Relaxed surfaces of HgN2O6 (Pa-3)

Miller indices refer to the conventional cell with roughly a = 7.5 Å. A slab's termination, or an adsorbate's site, needn't be the most stable one. Unless it was free, the lattice is the bulk crystal's, which may come from another functional.

A (100) slab (8 Hg, 16 N and 48 O atoms), relaxed in r2SCAN+rVV10 with the first 32 atoms held:
72
Lattice="7.7102 0 0 0 7.7102 0 0 0 29.7114" pbc="T T F"
O 3.566 1.852 11.4
O 0.29 5.707 11.4
N 2.581 2.581 11.654
N 1.274 6.437 11.654
O 1.852 2.327 12.639
O 2.003 6.182 12.639
Hg 3.855 0 12.928
Hg 0 3.855 12.928
O 5.707 1.528 13.218
O 5.858 5.383 13.218
N 6.437 1.274 14.202
N 5.129 5.129 14.202
O 7.421 2.003 14.456
O 4.145 5.858 14.456
O 2.327 0.29 14.78
O 1.528 4.145 14.78
O 6.182 0.29 14.931
O 5.383 4.145 14.931
O 3.566 2.003 15.255
O 0.29 5.858 15.255
N 2.581 1.274 15.51
N 1.274 5.129 15.51
O 1.852 1.528 16.494
O 2.003 5.383 16.494
Hg 0 0 16.783
Hg 3.855 3.855 16.783
O 5.707 2.327 17.073
O 5.858 6.182 17.073
N 6.437 2.581 18.057
N 5.129 6.437 18.057
O 7.421 1.852 18.311
O 4.145 5.707 18.311
O 2.496 0.891 6.827
O 1.36 4.746 6.827
O 3.642 2.613 7.455
O 0.214 6.468 7.455
N 2.621 1.801 7.609
N 1.234 5.656 7.609
O 1.847 2.026 8.57
O 2.009 5.881 8.57
Hg 0.121 0.173 9.02
Hg 3.734 4.028 9.02
O 5.925 2.376 9.134
O 5.64 6.231 9.134
N 6.541 2.538 10.187
N 5.024 6.393 10.187
O 7.467 1.713 10.526
O 4.099 5.568 10.526
O 2.313 3.572 10.947
O 1.542 7.427 10.947
O 6.3 3.488 10.956
O 5.266 7.343 10.956
O 2.445 3.488 18.755
O 6.169 3.572 18.765
O 1.41 7.343 18.755
O 5.397 7.427 18.765
O 3.612 1.713 19.185
O 0.244 5.568 19.185
N 2.686 2.538 19.524
N 1.169 6.393 19.524
O 2.07 2.376 20.578
O 1.785 6.231 20.578
Hg 3.976 0.173 20.692
Hg 7.589 4.028 20.692
O 5.702 2.026 21.142
O 5.864 5.881 21.142
N 6.476 1.801 22.103
N 5.089 5.656 22.103
O 7.497 2.613 22.256
O 4.069 6.468 22.256
O 6.351 0.891 22.884
O 5.215 4.746 22.884

A (111) slab (12 Hg, 24 N and 72 O atoms), relaxed in r2SCAN+rVV10:
108
Lattice="10.9039 0 0 5.452 9.4431 0 0 0 27.7089" pbc="T T F"
O 12.418 2.873 7.499
O 7.183 6.696 7.499
O 13.111 9.318 7.499
O 6.563 1.734 7.726
O 3.672 2.892 7.726
O 6.121 4.817 7.726
N 7.12 0.724 8.214
N 2.519 2.915 8.214
N 6.716 5.804 8.214
N 0 0 9.229
O 1.223 0.265 9.232
O 10.063 0.927 9.232
O 5.07 8.251 9.232
Hg 5.452 3.148 9.272
O 11.761 5.383 9.323
O 9.686 6.009 9.323
N 10.904 6.295 9.322
O 11.265 7.494 9.323
O 7.121 0.575 9.482
O 2.389 2.989 9.482
O 6.846 5.88 9.482
Hg 10.985 3.106 9.643
Hg 8.102 7.82 9.643
Hg 13.625 7.96 9.643
O 3.913 0.304 9.653
O 8.684 3.237 9.653
O 3.759 5.902 9.653
N 4.404 0.48 10.808
N 8.286 3.574 10.808
N 3.665 5.389 10.808
O 4.961 1.555 11.086
O 7.077 3.519 11.086
O 4.318 4.37 11.086
O 9.122 3.956 11.655
O 13.821 5.922 11.655
O 9.769 9.008 11.655
O 12.051 3.659 11.838
O 8.047 6.62 11.838
O 12.614 8.607 11.838
O 11.309 1.633 12.086
O 6.664 8.275 12.086
O 14.739 8.977 12.086
N 11.896 2.645 12.55
N 7.247 7.261 12.55
N 13.569 8.98 12.55
O 6.285 2.213 13.74
O 12.327 2.64 13.724
O 4.226 2.893 13.74
N 5.452 3.148 13.738
O 5.845 4.336 13.74
O 7.027 6.891 13.724
O 13.358 9.355 13.724
Hg 0 0 13.854
Hg 5.452 0 13.854
Hg 2.726 4.722 13.854
Hg 8.178 4.722 13.854
O 2.997 0.088 13.985
O 9.329 2.552 13.985
O 10.511 5.107 13.969
N 10.904 6.295 13.971
O 12.13 6.55 13.969
O 4.029 6.803 13.985
O 10.071 7.23 13.969
N 2.787 0.463 15.159
N 9.109 2.182 15.159
N 4.46 6.798 15.159
O 1.617 0.466 15.623
O 9.692 1.168 15.623
O 5.047 7.81 15.623
O 3.742 0.836 15.871
O 8.309 2.823 15.871
O 4.305 5.784 15.871
O 6.587 0.435 16.054
O 2.535 3.521 16.054
O 7.234 5.487 16.054
O 12.038 5.073 16.623
O 9.279 5.924 16.623
O 11.395 7.888 16.623
N 12.691 4.054 16.901
N 8.07 5.869 16.901
N 11.952 8.963 16.901
Hg 2.731 1.483 18.066
Hg 8.254 1.623 18.066
O 12.597 3.541 18.056
O 7.672 6.206 18.056
Hg 5.371 6.337 18.066
O 12.443 9.139 18.056
O 9.51 3.563 18.227
O 13.967 6.454 18.227
O 9.235 8.869 18.227
O 5.091 1.949 18.386
N 5.452 3.148 18.387
O 6.67 3.434 18.386
O 4.595 4.06 18.386
Hg 10.904 6.295 18.437
N 0 0 18.48
O 11.286 1.192 18.477
O 6.293 8.516 18.477
O 15.132 9.178 18.477
N 9.639 3.639 19.495
N 13.837 6.529 19.495
N 9.236 8.719 19.495
O 10.235 4.626 19.982
O 12.684 6.551 19.982
O 9.793 7.709 19.982
O 3.245 0.125 20.21
O 9.173 2.748 20.21
O 3.938 6.571 20.21

A (110) slab (8 Hg, 16 N and 48 O atoms), relaxed in r2SCAN+rVV10 with the first 26 atoms held:
72
Lattice="7.7102 0 0 0 10.9039 0 0 0 25.1997" pbc="T T F"
O 7.421 5.681 10.901
O 4.145 0.336 11.008
Hg 3.855 2.726 11.237
N 6.437 6.377 11.237
Hg 3.855 8.178 11.237
N 1.274 9.979 11.237
O 3.566 5.116 11.466
O 0.29 10.675 11.573
O 2.003 9.463 12.112
N 2.581 5.452 12.162
O 2.327 6.664 12.342
O 6.182 6.557 12.448
O 5.707 3.602 12.522
O 1.852 4.576 12.678
O 2.327 1.621 12.751
O 6.182 1.514 12.858
N 6.437 2.726 13.038
O 5.858 9.619 13.087
O 4.145 8.407 13.627
O 7.421 3.062 13.734
Hg 0 0 13.963
N 2.581 1.801 13.963
Hg 0 5.452 13.963
N 5.129 9.103 13.963
O 0.29 7.842 14.192
O 3.566 2.497 14.299
O 5.848 9.685 6.953
O 6.249 7.552 7.094
O 2.208 6.883 7.286
N 6.509 8.735 7.328
O 5.919 4.578 7.67
O 4.254 3.258 8.046
O 7.6 8.952 8.048
O 0.363 2.226 8.486
N 5.175 3.897 8.505
Hg 7.489 5.794 8.468
N 2.394 7.112 8.464
Hg 0.026 0.1 8.559
O 3.424 7.673 8.901
N 1.332 2.649 9.242
O 1.514 3.853 9.328
O 1.504 6.762 9.348
O 5.77 0.937 9.716
O 5.452 3.941 9.726
O 2.026 1.807 9.844
O 5.349 9.728 10.037
O 1.549 9.802 10.034
N 5.092 0.029 10.25
O 5.72 6.922 10.357
O 1.865 1.256 14.843
N 1.237 8.148 14.95
O 5.405 9.28 15.166
O 1.494 9.354 15.163
O 5.881 6.37 15.356
O 1.597 4.237 15.474
O 1.915 7.241 15.484
O 5.359 1.416 15.852
O 5.369 4.325 15.872
N 5.187 5.529 15.958
O 7.279 0.505 16.299
Hg 3.881 8.078 16.641
N 6.249 1.066 16.736
Hg 3.634 2.384 16.732
N 1.32 4.281 16.695
O 4.218 5.952 16.714
O 0.398 4.92 17.153
O 3.745 10.13 17.151
O 2.064 3.6 17.53
O 6.063 1.295 17.914
N 2.654 10.347 17.872
O 2.394 0.625 18.105
O 1.993 9.397 18.247

A (201) slab (12 Hg, 24 N and 72 O atoms), relaxed in r2SCAN+rVV10 with the first 46 atoms held:
108
Lattice="7.7102 0 0 0 17.2406 0 0 0 26.0844" pbc="T T F"
O 2.003 1.496 10.88
O 7.421 14.766 10.927
O 7.421 6.28 10.994
N 6.437 15.532 11.026
O 2.003 10.831 11.238
O 5.858 9.857 11.398
N 2.581 5.157 11.611
O 3.566 14.408 11.642
O 3.566 5.923 11.709
O 5.858 1.952 11.756
O 2.327 16.153 11.983
O 6.182 16.086 12.118
Hg 0 3.448 12.18
O 1.528 8.051 12.242
N 5.129 9.19 12.165
Hg 3.855 12.068 12.18
N 2.581 14.947 12.195
O 5.383 7.984 12.377
O 1.852 4.944 12.604
O 4.145 0.973 12.651
N 5.129 1.739 12.75
O 4.145 9.729 12.718
O 1.852 14.28 12.962
O 5.707 13.305 13.122
N 1.274 8.605 13.335
O 0.29 0.616 13.366
O 0.29 9.371 13.433
O 5.707 5.4 13.48
O 1.528 2.361 13.707
O 5.383 2.293 13.842
N 1.274 1.154 13.919
Hg 3.855 6.896 13.904
N 6.437 12.638 13.889
Hg 0 15.517 13.904
O 2.327 11.499 13.966
O 6.182 11.432 14.101
O 2.003 8.392 14.328
O 7.421 4.421 14.375
O 7.421 13.177 14.442
N 6.437 5.187 14.474
O 2.003 0.487 14.686
O 5.858 16.754 14.847
O 3.566 4.064 15.09
N 2.581 12.053 15.059
O 5.858 8.848 15.204
O 3.566 12.819 15.158
O 2.399 14.031 7.504
O 5.622 3.089 7.724
O 3.486 7.092 7.976
O 2.404 8.949 8.179
O 5.915 12.561 8.186
N 2.395 14.985 8.257
N 4.936 2.466 8.505
N 2.518 7.799 8.523
O 3.401 15.669 8.511
O 5.087 1.246 8.734
Hg 7.459 13.879 8.673
O 1.525 1.311 8.765
Hg 3.867 5.169 8.794
O 1.283 15.34 8.858
O 4.273 11.416 9
O 3.972 3.062 9.159
N 5.164 12.2 9.213
O 1.777 7.229 9.358
O 5.829 6.581 9.551
O 0.348 10.724 9.82
N 1.277 1.769 9.864
O 1.493 12.552 10.028
O 5.717 15.778 10.022
O 0.287 2.54 10.051
Hg 3.751 0.067 10.33
N 6.438 5.83 10.347
O 5.43 12.693 10.33
N 1.296 11.382 10.366
O 2.306 4.603 10.531
O 6.094 4.647 10.515
Hg 0.014 8.577 10.587
Hg 3.869 1.767 15.497
O 2.239 5.697 15.57
O 6.161 5.741 15.553
N 2.583 4.514 15.737
N 5.152 16.203 15.719
Hg 7.606 10.277 15.755
O 1.575 14.892 15.754
O 4.142 7.804 16.033
O 1.862 11.807 16.062
O 5.348 15.033 16.056
N 5.132 8.576 16.22
O 4.203 16.861 16.264
O 1.974 3.763 16.534
O 5.632 3.115 16.727
O 0.117 7.283 16.926
N 1.309 15.385 16.871
O 0.418 16.169 17.084
O 5.138 12.245 17.226
Hg 0.012 5.175 17.29
O 5.38 9.033 17.32
O 1.232 9.098 17.35
Hg 3.604 13.706 17.411
N 6.374 2.546 17.562
N 1.081 7.878 17.58
O 7.257 11.916 17.573
N 6.25 12.6 17.828
O 6.259 1.396 17.905
O 2.06 15.024 17.898
O 7.341 3.252 18.109
O 1.767 7.255 18.36
O 6.254 13.554 18.58

A (111) slab (20 Hg, 40 N and 120 O atoms), relaxed in r2SCAN+rVV10 with the first 60 atoms held:
180
Lattice="10.9039 0 0 5.452 9.4431 0 0 0 36.6119" pbc="T T F"
O 3.062 0.104 14.209
O 9.283 2.6 14.209
O 4.011 6.739 14.209
N 2.726 0.506 15.345
N 9.103 2.108 15.345
N 4.527 6.829 15.345
O 1.514 0.61 15.639
O 9.619 1.007 15.639
O 5.223 7.827 15.639
O 6.557 0.373 15.973
O 2.497 3.578 15.973
O 7.302 5.492 15.973
O 3.602 0.804 16.187
O 8.407 2.717 16.187
O 4.347 5.922 16.187
O 12.189 5.289 16.522
O 9.39 5.686 16.522
O 11.133 7.912 16.522
N 12.705 4.188 16.816
N 8.178 5.789 16.816
N 11.829 8.909 16.816
O 12.525 3.696 17.952
O 7.842 6.191 17.952
O 12.345 8.999 17.952
N 0 0 18.326
O 11.24 1.205 18.326
Hg 2.726 1.574 18.306
Hg 8.178 1.574 18.306
O 5.116 1.943 18.286
N 5.452 3.148 18.286
O 6.664 3.459 18.286
O 4.576 4.041 18.286
Hg 5.452 6.295 18.306
Hg 10.904 6.295 18.306
O 6.328 8.55 18.326
O 15.144 9.132 18.326
O 9.463 3.592 18.66
O 13.966 6.399 18.66
O 9.283 8.895 18.66
N 9.979 3.682 19.796
N 13.63 6.801 19.796
N 9.103 8.403 19.796
O 10.675 4.679 20.09
O 12.418 6.905 20.09
O 9.619 7.302 20.09
O 7.949 0.43 20.425
O 1.85 2.344 20.425
O 6.557 6.669 20.425
O 9.799 2.775 20.639
O 14.505 7.099 20.639
O 8.407 9.013 20.639
O 6.737 2.141 20.973
O 3.938 2.538 20.973
O 5.681 4.764 20.973
N 7.253 1.04 21.267
N 2.726 2.642 21.267
N 6.377 5.761 21.267
O 7.073 0.548 22.403
O 2.39 3.044 22.403
O 6.893 5.851 22.403
O 12.413 2.894 7.52
O 7.203 6.689 7.52
O 13.095 9.303 7.52
O 6.551 1.727 7.714
O 3.672 2.906 7.714
O 6.133 4.81 7.714
N 7.108 0.727 8.223
N 2.527 2.924 8.223
N 6.721 5.792 8.223
N 0 0 9.208
O 1.224 0.263 9.212
O 10.064 0.929 9.212
O 5.068 8.252 9.212
Hg 5.452 3.148 9.264
O 11.763 5.385 9.338
O 9.686 6.007 9.338
N 10.904 6.295 9.338
O 11.263 7.494 9.338
O 7.115 0.601 9.49
O 2.415 2.98 9.49
O 6.825 5.862 9.49
Hg 10.982 3.104 9.634
Hg 8.101 7.823 9.634
Hg 13.629 7.958 9.634
O 3.923 0.309 9.685
O 8.675 3.243 9.685
O 3.758 5.891 9.685
N 4.392 0.51 10.843
N 8.266 3.548 10.843
N 3.698 5.385 10.843
O 4.961 1.581 11.102
O 7.054 3.506 11.102
O 4.341 4.356 11.102
O 9.097 3.887 11.716
O 13.893 5.935 11.716
O 9.722 9.064 11.716
O 12.036 3.658 11.799
O 8.054 6.634 11.799
O 12.622 8.594 11.799
O 11.217 1.665 12.08
O 6.737 8.339 12.08
O 14.758 8.882 12.08
N 11.859 2.657 12.524
N 7.275 7.288 12.524
N 13.578 8.942 12.524
O 12.318 2.638 13.682
O 7.03 6.899 13.682
O 13.364 9.348 13.682
Hg 0 0 13.838
O 6.305 2.231 13.792
O 4.231 2.868 13.792
N 5.452 3.148 13.789
O 5.82 4.345 13.792
Hg 8.187 4.718 13.854
Hg 13.628 4.731 13.854
O 10.546 5.096 13.871
N 10.904 6.295 13.871
O 12.121 6.585 13.871
O 10.045 7.205 13.871
Hg 10.896 9.437 13.854
O 11.763 5.386 22.741
O 9.686 6.006 22.741
N 10.904 6.295 22.741
O 11.262 7.494 22.741
N 0 0 22.823
O 1.221 0.28 22.82
O 10.051 0.917 22.82
Hg 5.452 3.148 22.774
Hg 10.911 3.154 22.758
Hg 8.18 7.86 22.758
Hg 13.621 7.873 22.758
O 5.084 8.246 22.82
O 4.038 0.509 22.93
O 8.444 3.242 22.93
O 3.874 5.691 22.93
N 4.497 0.491 24.088
N 8.23 3.649 24.088
N 3.629 5.303 24.088
O 5.139 1.483 24.532
O 7.05 3.709 24.532
O 4.167 4.251 24.532
O 9.186 3.997 24.813
O 13.754 5.957 24.813
O 9.772 8.933 24.813
O 12.086 3.527 24.896
O 7.915 6.656 24.896
O 12.711 8.704 24.896
O 11.395 1.567 25.509
O 6.563 8.235 25.509
O 14.754 9.085 25.509
N 11.964 2.637 25.769
N 7.206 7.206 25.769
N 13.542 9.043 25.769
O 12.433 2.839 26.927
O 7.146 6.699 26.927
O 13.133 9.348 26.927
Hg 5.374 0.043 26.978
Hg 8.179 4.632 26.978
Hg 2.803 4.767 26.978
O 3.037 0.167 27.122
O 9.24 2.546 27.122
O 4.079 6.729 27.122
Hg 0 0 27.348
O 10.544 5.096 27.274
N 10.904 6.295 27.274
O 12.122 6.584 27.274
O 10.045 7.206 27.274
O 6.292 2.219 27.4
O 4.228 2.885 27.4
N 5.452 3.148 27.403
O 5.836 4.339 27.4
N 2.925 0.223 28.389
N 9.248 2.421 28.389
N 4.183 6.799 28.389
O 1.78 0.242 28.897
O 9.805 1.421 28.897
O 4.771 7.781 28.897
O 3.943 0.254 29.092
O 8.712 3.288 29.092
O 3.701 5.901 29.092
